Relaxed structures from a DFT study of atomic H adsorbed on Ru(0001) precovered with 11.8 O per nm²

They can include metastable forms and reference structures, such as a clean host or a free molecule. Learned potentials proposed many of the starting structures, and made any amorphous part.

A slab (O12Ru64), relaxed in rev-vdW-DF2 with the first 32 atoms held:
76
Lattice="10.8425 0 0 -5.4212 9.3898 0 0 0 22.5" pbc="T T F"
Ru 0 1.565 6
Ru 2.711 1.565 6
Ru 5.421 1.565 6
Ru 8.132 1.565 6
Ru -1.355 3.912 6
Ru 1.355 3.912 6
Ru 4.066 3.912 6
Ru 6.777 3.912 6
Ru -2.711 6.26 6
Ru 0 6.26 6
Ru 2.711 6.26 6
Ru 5.421 6.26 6
Ru -4.066 8.607 6
Ru -1.355 8.607 6
Ru 1.355 8.607 6
Ru 4.066 8.607 6
Ru 1.355 0.783 8.138
Ru 4.066 0.783 8.138
Ru 6.777 0.783 8.138
Ru 9.487 0.783 8.138
Ru 0 3.13 8.138
Ru 2.711 3.13 8.138
Ru 5.421 3.13 8.138
Ru 8.132 3.13 8.138
Ru -1.355 5.477 8.138
Ru 1.355 5.477 8.138
Ru 4.066 5.477 8.138
Ru 6.777 5.477 8.138
Ru -2.711 7.825 8.138
Ru 0 7.825 8.138
Ru 2.711 7.825 8.138
Ru 5.421 7.825 8.138
Ru -0.008 1.584 10.258
Ru 2.705 1.568 10.313
Ru 5.414 1.583 10.258
Ru 8.126 1.568 10.313
Ru -1.341 3.904 10.256
Ru 1.335 3.909 10.258
Ru 4.081 3.904 10.255
Ru 6.756 3.909 10.258
Ru -2.718 6.278 10.258
Ru -0.006 6.263 10.313
Ru 2.703 6.278 10.258
Ru 5.415 6.263 10.313
Ru -4.051 8.598 10.256
Ru -1.376 8.604 10.258
Ru 1.37 8.599 10.255
Ru 4.046 8.604 10.258
Ru 1.374 0.789 12.427
Ru 4.046 0.793 12.43
Ru 6.795 0.789 12.427
Ru 9.467 0.794 12.43
Ru 2.714 3.109 12.427
Ru 8.134 3.109 12.427
Ru -1.337 5.485 12.427
Ru 1.335 5.488 12.43
Ru 4.085 5.484 12.427
Ru 6.756 5.489 12.43
Ru 0.003 7.804 12.427
Ru 5.424 7.804 12.427
Ru -0.002 3.131 12.462
Ru 5.418 3.131 12.461
Ru -2.714 7.826 12.462
Ru 2.707 7.826 12.461
O 0.003 1.554 13.657
O 5.424 1.555 13.658
O -1.363 3.916 13.664
O 1.366 3.914 13.659
O 4.059 3.916 13.665
O 6.786 3.915 13.658
O -2.708 6.249 13.658
O 2.713 6.249 13.658
O -4.073 8.611 13.665
O -1.346 8.608 13.657
O 1.348 8.611 13.665
O 4.076 8.61 13.658

A slab (O12Ru64), relaxed in rev-vdW-DF2 with the first 32 atoms held:
76
Lattice="10.8425 0 0 -5.4212 9.3898 0 0 0 22.5" pbc="T T F"
Ru 0 1.565 6
Ru 2.711 1.565 6
Ru 5.421 1.565 6
Ru 8.132 1.565 6
Ru -1.355 3.912 6
Ru 1.355 3.912 6
Ru 4.066 3.912 6
Ru 6.777 3.912 6
Ru -2.711 6.26 6
Ru 0 6.26 6
Ru 2.711 6.26 6
Ru 5.421 6.26 6
Ru -4.066 8.607 6
Ru -1.355 8.607 6
Ru 1.355 8.607 6
Ru 4.066 8.607 6
Ru 1.355 0.783 8.138
Ru 4.066 0.783 8.138
Ru 6.777 0.783 8.138
Ru 9.487 0.783 8.138
Ru 0 3.13 8.138
Ru 2.711 3.13 8.138
Ru 5.421 3.13 8.138
Ru 8.132 3.13 8.138
Ru -1.355 5.477 8.138
Ru 1.355 5.477 8.138
Ru 4.066 5.477 8.138
Ru 6.777 5.477 8.138
Ru -2.711 7.825 8.138
Ru 0 7.825 8.138
Ru 2.711 7.825 8.138
Ru 5.421 7.825 8.138
Ru 2.729 1.575 10.241
Ru 1.361 3.908 10.236
Ru 5.422 6.239 10.241
Ru 2.717 6.257 10.236
Ru 5.416 1.548 10.278
Ru -0.003 1.573 10.287
Ru 8.104 1.581 10.27
Ru -1.373 3.903 10.252
Ru 4.051 3.921 10.327
Ru 6.789 3.925 10.278
Ru -2.735 6.256 10.252
Ru 0 6.26 10.327
Ru -4.066 8.607 10.279
Ru -1.364 8.63 10.252
Ru 1.355 8.627 10.252
Ru 4.058 8.606 10.287
Ru 1.261 0.732 12.436
Ru 9.58 0.729 12.441
Ru 2.703 3.121 12.415
Ru 5.388 3.149 12.429
Ru -0.007 3.167 12.397
Ru -1.335 5.49 12.419
Ru 1.359 5.475 12.394
Ru 4.07 5.488 12.415
Ru -2.687 7.811 12.389
Ru -0.001 7.8 12.419
Ru 2.674 7.812 12.397
Ru 5.418 7.931 12.436
Ru 4.032 0.791 12.478
Ru 6.798 0.765 12.495
Ru 8.158 3.119 12.495
Ru 6.752 5.502 12.478
O 1.362 3.918 13.649
O 2.709 6.251 13.649
O 8.242 1.501 13.672
O 2.612 1.554 13.655
O 5.387 1.615 13.674
O -1.296 3.94 13.685
O 6.716 3.917 13.674
O -2.686 6.298 13.66
O 5.381 6.351 13.655
O 1.361 8.542 13.685
O -1.376 8.567 13.66
O -5.418 9.388 13.834

A slab (O12Ru64), relaxed in rev-vdW-DF2 with the first 32 atoms held:
76
Lattice="10.8425 0 0 -5.4212 9.3898 0 0 0 22.5" pbc="T T F"
Ru 0 1.565 6
Ru 2.711 1.565 6
Ru 5.421 1.565 6
Ru 8.132 1.565 6
Ru -1.355 3.912 6
Ru 1.355 3.912 6
Ru 4.066 3.912 6
Ru 6.777 3.912 6
Ru -2.711 6.26 6
Ru 0 6.26 6
Ru 2.711 6.26 6
Ru 5.421 6.26 6
Ru -4.066 8.607 6
Ru -1.355 8.607 6
Ru 1.355 8.607 6
Ru 4.066 8.607 6
Ru 1.355 0.783 8.138
Ru 4.066 0.783 8.138
Ru 6.777 0.783 8.138
Ru 9.487 0.783 8.138
Ru 0 3.13 8.138
Ru 2.711 3.13 8.138
Ru 5.421 3.13 8.138
Ru 8.132 3.13 8.138
Ru -1.355 5.477 8.138
Ru 1.355 5.477 8.138
Ru 4.066 5.477 8.138
Ru 6.777 5.477 8.138
Ru -2.711 7.825 8.138
Ru 0 7.825 8.138
Ru 2.711 7.825 8.138
Ru 5.421 7.825 8.138
Ru 2.732 1.574 10.242
Ru -2.735 6.249 10.248
Ru 5.426 6.24 10.241
Ru 5.42 1.548 10.278
Ru -0.002 1.556 10.264
Ru 8.112 1.578 10.255
Ru -1.382 3.913 10.286
Ru 1.36 3.917 10.253
Ru 4.048 3.923 10.322
Ru 6.783 3.93 10.254
Ru 2.71 6.24 10.255
Ru 0.01 6.262 10.273
Ru -4.069 8.605 10.271
Ru -1.351 8.627 10.276
Ru 1.345 8.63 10.27
Ru 4.062 8.612 10.285
Ru -0.023 3.151 12.343
Ru 1.268 0.722 12.421
Ru 9.592 0.757 12.426
Ru 2.697 3.123 12.426
Ru 5.403 3.142 12.423
Ru 8.193 3.13 12.418
Ru -1.371 5.448 12.405
Ru 4.067 5.485 12.414
Ru -2.701 7.827 12.408
Ru 2.701 7.823 12.416
Ru 5.415 7.931 12.427
Ru 4.037 0.794 12.478
Ru 6.813 0.769 12.503
Ru 1.369 5.441 12.466
Ru 6.773 5.484 12.459
Ru 0.007 7.843 12.505
O 2.621 1.561 13.641
O 6.792 3.894 13.645
O -0.028 6.191 13.649
O -2.705 6.264 13.649
O 5.399 6.329 13.632
O 5.396 1.623 13.675
O 8.278 1.579 13.657
O 1.281 3.827 13.659
O 2.761 6.25 13.67
O -1.422 8.618 13.688
O 1.434 8.596 13.72
O 0.003 0.005 13.824

A slab (O12Ru64), relaxed in rev-vdW-DF2 with the first 32 atoms held:
76
Lattice="10.8425 0 0 -5.4212 9.3898 0 0 0 22.5" pbc="T T F"
Ru 0 1.565 6
Ru 2.711 1.565 6
Ru 5.421 1.565 6
Ru 8.132 1.565 6
Ru -1.355 3.912 6
Ru 1.355 3.912 6
Ru 4.066 3.912 6
Ru 6.777 3.912 6
Ru -2.711 6.26 6
Ru 0 6.26 6
Ru 2.711 6.26 6
Ru 5.421 6.26 6
Ru -4.066 8.607 6
Ru -1.355 8.607 6
Ru 1.355 8.607 6
Ru 4.066 8.607 6
Ru 1.355 0.783 8.138
Ru 4.066 0.783 8.138
Ru 6.777 0.783 8.138
Ru 9.487 0.783 8.138
Ru 0 3.13 8.138
Ru 2.711 3.13 8.138
Ru 5.421 3.13 8.138
Ru 8.132 3.13 8.138
Ru -1.355 5.477 8.138
Ru 1.355 5.477 8.138
Ru 4.066 5.477 8.138
Ru 6.777 5.477 8.138
Ru -2.711 7.825 8.138
Ru 0 7.825 8.138
Ru 2.711 7.825 8.138
Ru 5.421 7.825 8.138
Ru -0.006 1.557 10.242
Ru 6.767 3.935 10.249
Ru -2.73 6.251 10.25
Ru 5.432 6.254 10.249
Ru 2.716 1.561 10.254
Ru 5.413 1.561 10.271
Ru 8.129 1.562 10.257
Ru -1.361 3.916 10.319
Ru 1.35 3.921 10.255
Ru 4.063 3.923 10.316
Ru 0.008 6.258 10.276
Ru 2.698 6.251 10.255
Ru -4.066 8.616 10.283
Ru -1.357 8.619 10.265
Ru 1.343 8.617 10.257
Ru 4.053 8.624 10.291
Ru 1.326 0.734 12.432
Ru 9.517 0.751 12.414
Ru -0.017 3.137 12.437
Ru 2.724 3.143 12.431
Ru 5.402 3.155 12.427
Ru 8.145 3.159 12.42
Ru -1.355 5.45 12.422
Ru 4.07 5.487 12.408
Ru -2.72 7.847 12.408
Ru 2.719 7.86 12.419
Ru 5.415 7.876 12.361
Ru 4.037 0.799 12.469
Ru 6.797 0.771 12.484
Ru 1.354 5.444 12.468
Ru 6.769 5.481 12.46
Ru 0.008 7.833 12.513
O 8.209 1.585 13.647
O -2.709 6.274 13.641
O 2.761 6.268 13.644
O 5.397 6.377 13.633
O -0.015 1.519 13.67
O 2.671 1.57 13.661
O 5.395 1.619 13.664
O 1.363 3.882 13.682
O 6.768 3.913 13.674
O -0.026 6.196 13.675
O -1.424 8.622 13.685
O 1.427 8.607 13.719

A slab (HO12Ru64), relaxed in rev-vdW-DF2 with the first 32 atoms held:
77
Lattice="10.8425 0 0 -5.4212 9.3898 0 0 0 20" pbc="T T F"
Ru 0 1.565 6
Ru 2.711 1.565 6
Ru 5.421 1.565 6
Ru 8.132 1.565 6
Ru -1.355 3.912 6
Ru 1.355 3.912 6
Ru 4.066 3.912 6
Ru 6.777 3.912 6
Ru -2.711 6.26 6
Ru 0 6.26 6
Ru 2.711 6.26 6
Ru 5.421 6.26 6
Ru -4.066 8.607 6
Ru -1.355 8.607 6
Ru 1.355 8.607 6
Ru 4.066 8.607 6
Ru 1.355 0.783 8.138
Ru 4.066 0.783 8.138
Ru 6.777 0.783 8.138
Ru 9.487 0.783 8.138
Ru 0 3.13 8.138
Ru 2.711 3.13 8.138
Ru 5.421 3.13 8.138
Ru 8.132 3.13 8.138
Ru -1.355 5.477 8.138
Ru 1.355 5.477 8.138
Ru 4.066 5.477 8.138
Ru 6.777 5.477 8.138
Ru -2.711 7.825 8.138
Ru 0 7.825 8.138
Ru 2.711 7.825 8.138
Ru 5.421 7.825 8.138
Ru -1.339 3.903 10.25
Ru -0.008 1.587 10.252
Ru 2.703 1.569 10.311
Ru 5.413 1.583 10.258
Ru 8.126 1.569 10.31
Ru 1.333 3.908 10.252
Ru 4.08 3.903 10.251
Ru 6.756 3.907 10.253
Ru -2.716 6.281 10.253
Ru -0.006 6.263 10.31
Ru 2.702 6.279 10.253
Ru 5.415 6.264 10.32
Ru -4.051 8.6 10.251
Ru -1.375 8.605 10.258
Ru 1.369 8.6 10.256
Ru 4.045 8.605 10.253
Ru 1.377 0.79 12.424
Ru 4.045 0.795 12.429
Ru 6.796 0.792 12.427
Ru 9.462 0.792 12.425
Ru 2.715 3.108 12.424
Ru 8.13 3.107 12.423
Ru -1.336 5.49 12.423
Ru 1.334 5.494 12.425
Ru 0.002 7.803 12.427
Ru -0.005 3.133 12.455
Ru 5.418 3.133 12.466
Ru 4.056 5.469 12.454
Ru 6.787 5.471 12.454
Ru -2.715 7.827 12.466
Ru 2.707 7.827 12.467
Ru 5.424 7.838 12.454
H 5.419 6.261 13.45
O 0.001 1.559 13.65
O 1.361 3.915 13.65
O 5.423 1.552 13.655
O -1.361 3.916 13.658
O 4.041 3.883 13.682
O 6.801 3.882 13.675
O -2.672 6.254 13.675
O 2.675 6.253 13.675
O -4.052 8.643 13.682
O -1.344 8.612 13.656
O 1.345 8.614 13.663
O 4.054 8.642 13.676

A slab (HO12Ru64), relaxed in rev-vdW-DF2 with the first 32 atoms held:
77
Lattice="10.8425 0 0 -5.4212 9.3898 0 0 0 20" pbc="T T F"
Ru 0 1.565 6
Ru 2.711 1.565 6
Ru 5.421 1.565 6
Ru 8.132 1.565 6
Ru -1.355 3.912 6
Ru 1.355 3.912 6
Ru 4.066 3.912 6
Ru 6.777 3.912 6
Ru -2.711 6.26 6
Ru 0 6.26 6
Ru 2.711 6.26 6
Ru 5.421 6.26 6
Ru -4.066 8.607 6
Ru -1.355 8.607 6
Ru 1.355 8.607 6
Ru 4.066 8.607 6
Ru 1.355 0.783 8.138
Ru 4.066 0.783 8.138
Ru 6.777 0.783 8.138
Ru 9.487 0.783 8.138
Ru 0 3.13 8.138
Ru 2.711 3.13 8.138
Ru 5.421 3.13 8.138
Ru 8.132 3.13 8.138
Ru -1.355 5.477 8.138
Ru 1.355 5.477 8.138
Ru 4.066 5.477 8.138
Ru 6.777 5.477 8.138
Ru -2.711 7.825 8.138
Ru 0 7.825 8.138
Ru 2.711 7.825 8.138
Ru 5.421 7.825 8.138
Ru -0.023 1.566 10.248
Ru 8.144 1.556 10.247
Ru 4.067 3.9 10.25
Ru -2.723 6.269 10.236
Ru 2.692 6.269 10.247
Ru 4.056 8.62 10.243
Ru 2.719 1.568 10.267
Ru 5.405 1.573 10.272
Ru -1.359 3.915 10.316
Ru 1.349 3.921 10.274
Ru 6.765 3.909 10.251
Ru 0.005 6.258 10.252
Ru 5.425 6.252 10.297
Ru -4.058 8.612 10.279
Ru -1.364 8.619 10.254
Ru 1.362 8.607 10.313
Ru 1.37 0.763 12.407
Ru 6.785 0.756 12.422
Ru -0.025 3.148 12.419
Ru 8.158 3.133 12.423
Ru -1.362 5.465 12.437
Ru 4.064 5.459 12.443
Ru 6.799 5.504 12.429
Ru -2.77 7.82 12.433
Ru 0.019 7.833 12.428
Ru 2.712 7.829 12.414
Ru 5.448 7.841 12.378
Ru 4.062 0.754 12.464
Ru 9.479 0.779 12.461
Ru 2.724 3.131 12.518
Ru 5.417 3.163 12.497
Ru 1.325 5.5 12.472
H 5.433 6.27 13.417
O 0.013 1.563 13.638
O 2.684 1.494 13.684
O 5.453 1.512 13.661
O 8.126 1.562 13.669
O 1.283 3.922 13.676
O 4.081 3.955 13.741
O 6.849 3.95 13.666
O -2.721 6.264 13.685
O -0.023 6.279 13.678
O 2.707 6.307 13.664
O -1.371 8.572 13.65
O 4.121 8.566 13.651

A slab (HO12Ru64), relaxed in rev-vdW-DF2 with the first 32 atoms held:
77
Lattice="10.8425 0 0 -5.4212 9.3898 0 0 0 20" pbc="T T F"
Ru 0 1.565 6
Ru 2.711 1.565 6
Ru 5.421 1.565 6
Ru 8.132 1.565 6
Ru -1.355 3.912 6
Ru 1.355 3.912 6
Ru 4.066 3.912 6
Ru 6.777 3.912 6
Ru -2.711 6.26 6
Ru 0 6.26 6
Ru 2.711 6.26 6
Ru 5.421 6.26 6
Ru -4.066 8.607 6
Ru -1.355 8.607 6
Ru 1.355 8.607 6
Ru 4.066 8.607 6
Ru 1.355 0.783 8.138
Ru 4.066 0.783 8.138
Ru 6.777 0.783 8.138
Ru 9.487 0.783 8.138
Ru 0 3.13 8.138
Ru 2.711 3.13 8.138
Ru 5.421 3.13 8.138
Ru 8.132 3.13 8.138
Ru -1.355 5.477 8.138
Ru 1.355 5.477 8.138
Ru 4.066 5.477 8.138
Ru 6.777 5.477 8.138
Ru -2.711 7.825 8.138
Ru 0 7.825 8.138
Ru 2.711 7.825 8.138
Ru 5.421 7.825 8.138
Ru 0.013 1.599 10.231
Ru -4.037 8.605 10.233
Ru 2.699 1.567 10.262
Ru 5.434 1.555 10.255
Ru 8.104 1.566 10.262
Ru -1.36 3.924 10.259
Ru 1.347 3.915 10.316
Ru 4.056 3.932 10.258
Ru 6.771 3.917 10.314
Ru 5.401 6.248 10.262
Ru -2.703 6.258 10.257
Ru -0.019 6.258 10.259
Ru 2.722 6.252 10.258
Ru -1.366 8.611 10.316
Ru 1.348 8.625 10.26
Ru 4.025 8.594 10.29
H 5.41 9.377 11.339
Ru 4.062 0.761 12.434
Ru 0.02 3.142 12.441
Ru 2.686 3.138 12.437
Ru 5.437 3.137 12.429
Ru 8.102 3.14 12.439
Ru 1.356 5.456 12.429
Ru 6.773 5.45 12.435
Ru -2.687 7.831 12.443
Ru -0.022 7.838 12.431
Ru 2.721 7.827 12.441
Ru 1.365 0.793 12.504
Ru 6.768 0.784 12.47
Ru 9.458 0.776 12.474
Ru -1.363 5.477 12.458
Ru 4.059 5.475 12.469
Ru 5.396 7.802 12.476
O -0.016 1.584 13.691
O 2.725 1.571 13.681
O 5.406 1.569 13.667
O 8.119 1.575 13.685
O -1.361 3.906 13.659
O 4.065 3.897 13.661
O 5.426 6.239 13.685
O -2.72 6.254 13.667
O 0.005 6.261 13.656
O 2.696 6.255 13.674
O -4.055 8.584 13.683
O 1.347 8.596 13.667
